Relaxed structures from a DFT study of the etch step *ZrF + HF(g) → *ZrF-F + H (on 1 O) (HF splitting its H-F bond; once the site has reacted with 1 HF) on bare monoclinic ZrO2(-111)

They can include metastable forms and reference structures, such as a clean host or a free molecule. Learned potentials proposed many of the starting structures, and made any amorphous part.

A slab (F2H2O72Zr36), relaxed in r2SCAN+rVV10 with the first 36 atoms held:
112
Lattice="11.9703 0 0 -4.9808 11.1149 0 0 0 25" pbc="T T F"
O 8.003 3.232 6
O 2.352 6.937 6
O -3.298 10.642 6
O 10.682 0.442 6.446
O 5.031 4.147 6.446
O -0.619 7.852 6.446
O 4.436 0.532 6.537
O -1.214 4.237 6.537
O 5.106 7.942 6.537
O 8.232 0.659 6.927
Zr 9.528 2.347 6.899
O 2.582 4.364 6.927
Zr 3.877 6.052 6.899
O -3.069 8.069 6.927
Zr -1.773 9.757 6.899
O 1.8 2.027 7.142
O 8.12 5.732 7.142
O 2.47 9.437 7.142
Zr 3.832 2.599 7.155
Zr -1.819 6.304 7.155
Zr 4.501 10.009 7.155
Zr 6.307 0.128 7.431
Zr 0.589 0.353 7.428
Zr 0.657 3.833 7.431
Zr 6.909 4.058 7.428
Zr 6.976 7.538 7.431
Zr 1.258 7.763 7.428
O 5.876 2.143 7.948
O 0.226 5.848 7.948
O 6.546 9.553 7.948
O -0.562 2.257 8.149
O 5.758 5.962 8.149
O 0.108 9.667 8.149
O 8.593 3.098 8.498
O 2.943 6.803 8.498
O -2.708 10.508 8.498
O 3.774 2.972 9.138
O -1.88 6.664 9.134
O 4.449 10.365 9.141
O 6.698 0.215 9.51
O 1.04 3.904 9.515
O 7.366 7.629 9.509
O 0.252 0.308 9.736
O 6.56 4.009 9.735
O 0.912 7.72 9.738
Zr 5.534 2.073 10.048
Zr -0.106 5.782 10.075
Zr 6.211 9.47 10.051
O 4.246 0.476 10.166
O -1.392 4.166 10.232
O 4.916 7.887 10.202
Zr -0.284 2.292 10.29
Zr 6.051 6.009 10.287
Zr 0.399 9.703 10.292
Zr 8.61 3.606 10.503
Zr 2.957 7.298 10.53
Zr -2.673 11.007 10.488
O 9.731 1.72 10.579
O 4.109 5.429 10.613
O -1.552 9.145 10.618
Zr 8.452 0.128 10.754
Zr 2.798 3.866 10.762
Zr -2.833 7.526 10.77
O 1.79 1.894 11.081
O 8.097 5.595 11.071
O 2.46 9.297 11.075
O 7.293 1.979 11.3
O 1.663 5.683 11.274
O -3.995 9.393 11.301
O 4.547 2.927 11.67
O -1.13 6.629 11.651
O 5.257 10.372 11.675
O 6.099 6.576 12.295
O 0.451 10.309 12.29
O -0.266 2.687 12.355
O 8.933 3.623 12.629
O -2.394 11.092 12.632
O 3.271 7.331 12.687
O 8.132 0.059 12.86
O 2.439 3.761 12.879
O -3.166 7.476 12.892
Zr 1.531 1.777 13.254
Zr 2.111 9.235 13.34
Zr 7.682 2.054 13.38
Zr 7.748 5.567 13.365
O 0.837 7.603 13.367
Zr -3.612 9.494 13.376
Zr 2.043 5.784 13.47
Zr 4.533 3.322 13.644
O 6.563 3.877 13.576
O 0.256 0.212 13.718
O 0.059 5.174 13.702
Zr -1.137 7.023 13.705
Zr 5.194 10.722 13.655
Zr -1.273 3.604 13.824
Zr 5.142 7.266 13.903
O 6.447 8.976 13.902
Zr -0.488 10.957 13.919
O 5.789 1.555 13.981
O 4.046 5.314 14.169
O -1.749 9.145 14.247
O 9.566 1.694 14.283
O -2.363 5.403 14.335
O 3.995 9.175 14.336
O 3.297 1.755 14.36
O 6.675 6.376 14.798
O 1.009 10.02 14.788
O 0.382 2.697 14.914
F 1.816 6.22 15.521
H 0.87 3.206 15.567
H 0.643 6.665 15.742
F -0.354 6.986 15.783

A slab (F2H2O72Zr36), relaxed in r2SCAN+rVV10 with the first 36 atoms held:
112
Lattice="11.9703 0 0 -4.9808 11.1149 0 0 0 25" pbc="T T F"
O 8.003 3.232 6
O 2.352 6.937 6
O -3.298 10.642 6
O 10.682 0.442 6.446
O 5.031 4.147 6.446
O -0.619 7.852 6.446
O 4.436 0.532 6.537
O -1.214 4.237 6.537
O 5.106 7.942 6.537
O 8.232 0.659 6.927
Zr 9.528 2.347 6.899
O 2.582 4.364 6.927
Zr 3.877 6.052 6.899
O -3.069 8.069 6.927
Zr -1.773 9.757 6.899
O 1.8 2.027 7.142
O 8.12 5.732 7.142
O 2.47 9.437 7.142
Zr 3.832 2.599 7.155
Zr -1.819 6.304 7.155
Zr 4.501 10.009 7.155
Zr 6.307 0.128 7.431
Zr 0.589 0.353 7.428
Zr 0.657 3.833 7.431
Zr 6.909 4.058 7.428
Zr 6.976 7.538 7.431
Zr 1.258 7.763 7.428
O 5.876 2.143 7.948
O 0.226 5.848 7.948
O 6.546 9.553 7.948
O -0.562 2.257 8.149
O 5.758 5.962 8.149
O 0.108 9.667 8.149
O 8.593 3.098 8.498
O 2.943 6.803 8.498
O -2.708 10.508 8.498
O 3.761 2.95 9.143
O -1.881 6.641 9.136
O 4.445 10.366 9.141
O 6.695 0.216 9.513
O 1.041 3.903 9.522
O 7.361 7.632 9.508
O 0.251 0.31 9.726
O 6.555 4.011 9.735
O 0.908 7.713 9.75
Zr 5.528 2.077 10.041
Zr 6.203 9.471 10.046
Zr -0.079 5.768 10.067
O 4.261 0.459 10.218
O 4.916 7.891 10.215
Zr -0.293 2.286 10.293
O -1.383 4.169 10.269
Zr 6.036 6.019 10.318
Zr 0.407 9.698 10.301
Zr 8.596 3.616 10.492
Zr 2.947 7.292 10.548
Zr -2.67 10.983 10.475
O 9.724 1.731 10.571
O 4.094 5.423 10.579
O -1.559 9.126 10.592
Zr -2.86 7.524 10.748
Zr 8.446 0.128 10.76
Zr 2.794 3.882 10.793
O 1.795 1.869 11.074
O 8.083 5.6 11.071
O 2.461 9.306 11.083
O 7.291 1.989 11.301
O 1.649 5.673 11.324
O -4.002 9.396 11.298
O -1.115 6.648 11.64
O 4.55 2.929 11.66
O 5.288 10.421 11.66
O 6.051 6.551 12.332
O 0.435 10.171 12.338
O -0.264 2.625 12.392
O 8.934 3.626 12.612
O 3.251 7.34 12.636
O -2.401 11.047 12.622
O 8.146 0.07 12.863
O 2.412 3.703 12.891
O -3.185 7.47 12.861
Zr 1.583 1.73 13.199
Zr 7.683 2.045 13.383
Zr 7.65 5.611 13.413
Zr 2.13 9.182 13.408
Zr -3.621 9.465 13.386
Zr 4.54 3.257 13.635
Zr 2.084 5.763 13.642
Zr -1.147 6.973 13.611
O 0.837 7.536 13.601
Zr 5.231 10.74 13.633
O 6.595 3.841 13.657
O 0.023 5.151 13.721
Zr -1.349 3.609 13.77
O 6.434 8.976 13.846
O 0.308 0.234 13.877
O 5.799 1.489 13.921
Zr -0.48 10.895 13.946
O 4.172 5.215 13.954
Zr 5.001 7.262 13.988
O 9.594 1.749 14.322
O -2.392 5.437 14.345
O -1.751 9.082 14.274
O 4.033 9.265 14.312
O 3.298 1.676 14.366
O 6.616 6.424 14.846
O 1.027 10.015 14.839
O 0.457 2.827 15.036
F 3.025 7.057 15.108
H 1.142 3.69 15.33
F 1.901 4.627 15.469
H 0.365 2.182 15.745

A slab (F2H2O72Zr36), relaxed in r2SCAN+rVV10 with the first 36 atoms held:
112
Lattice="11.9703 0 0 -4.9808 11.1149 0 0 0 25" pbc="T T F"
O 8.003 3.232 6
O 2.352 6.937 6
O -3.298 10.642 6
O 10.682 0.442 6.446
O 5.031 4.147 6.446
O -0.619 7.852 6.446
O 4.436 0.532 6.537
O -1.214 4.237 6.537
O 5.106 7.942 6.537
O 8.232 0.659 6.927
Zr 9.528 2.347 6.899
O 2.582 4.364 6.927
Zr 3.877 6.052 6.899
O -3.069 8.069 6.927
Zr -1.773 9.757 6.899
O 1.8 2.027 7.142
O 8.12 5.732 7.142
O 2.47 9.437 7.142
Zr 3.832 2.599 7.155
Zr -1.819 6.304 7.155
Zr 4.501 10.009 7.155
Zr 6.307 0.128 7.431
Zr 0.589 0.353 7.428
Zr 0.657 3.833 7.431
Zr 6.909 4.058 7.428
Zr 6.976 7.538 7.431
Zr 1.258 7.763 7.428
O 5.876 2.143 7.948
O 0.226 5.848 7.948
O 6.546 9.553 7.948
O -0.562 2.257 8.149
O 5.758 5.962 8.149
O 0.108 9.667 8.149
O 8.593 3.098 8.498
O 2.943 6.803 8.498
O -2.708 10.508 8.498
O 3.767 2.961 9.139
O -1.874 6.659 9.131
O 4.445 10.36 9.139
O 6.697 0.213 9.511
O 1.044 3.904 9.515
O 7.359 7.632 9.511
O 0.25 0.309 9.73
O 6.557 4.011 9.739
O 0.914 7.715 9.742
Zr 5.536 2.074 10.043
Zr -0.09 5.771 10.055
Zr 6.206 9.475 10.05
O 4.251 0.469 10.183
O -1.387 4.169 10.229
O 4.917 7.885 10.226
Zr -0.287 2.288 10.292
Zr 6.044 6.011 10.319
Zr 0.401 9.7 10.292
Zr 8.609 3.612 10.499
Zr 2.96 7.292 10.544
Zr -2.672 11.002 10.49
O 9.732 1.725 10.577
O 4.093 5.426 10.603
O -1.553 9.134 10.609
Zr -2.852 7.533 10.744
Zr 8.451 0.132 10.753
Zr 2.796 3.861 10.771
O 1.784 1.88 11.087
O 8.104 5.599 11.055
O 2.464 9.292 11.08
O 7.296 1.989 11.294
O 1.653 5.683 11.292
O -3.998 9.398 11.295
O -1.115 6.628 11.639
O 4.546 2.928 11.657
O 5.263 10.389 11.662
O 6.072 6.517 12.33
O 0.442 10.258 12.3
O -0.267 2.7 12.359
O 8.941 3.633 12.628
O -2.387 11.065 12.64
O 3.257 7.336 12.727
O 8.129 0.071 12.845
O -3.172 7.47 12.848
O 2.416 3.735 12.877
Zr 1.536 1.762 13.262
Zr 7.688 2.058 13.377
Zr 7.732 5.566 13.362
Zr 2.123 9.233 13.353
Zr -3.609 9.471 13.377
Zr 2.059 5.762 13.495
O 0.84 7.588 13.489
Zr 4.54 3.293 13.632
O 6.58 3.856 13.621
Zr -1.13 6.999 13.612
Zr 5.2 10.735 13.642
O 0.266 0.201 13.721
Zr -1.274 3.594 13.834
O 0.07 5.188 13.791
O 5.793 1.521 13.939
O 6.448 8.967 13.891
Zr -0.483 10.939 13.925
Zr 5.14 7.271 14.018
O 4.084 5.249 14.075
O 9.574 1.706 14.284
O -2.342 5.43 14.335
O -1.74 9.084 14.256
O 4.002 9.234 14.307
O 3.299 1.731 14.365
O 6.736 6.398 14.815
O 1.016 10.025 14.803
O 0.382 2.681 14.919
H 0.871 3.211 15.556
F 2.073 6.124 15.56
H 3.217 6.628 15.923
F 4.132 7.09 16.024
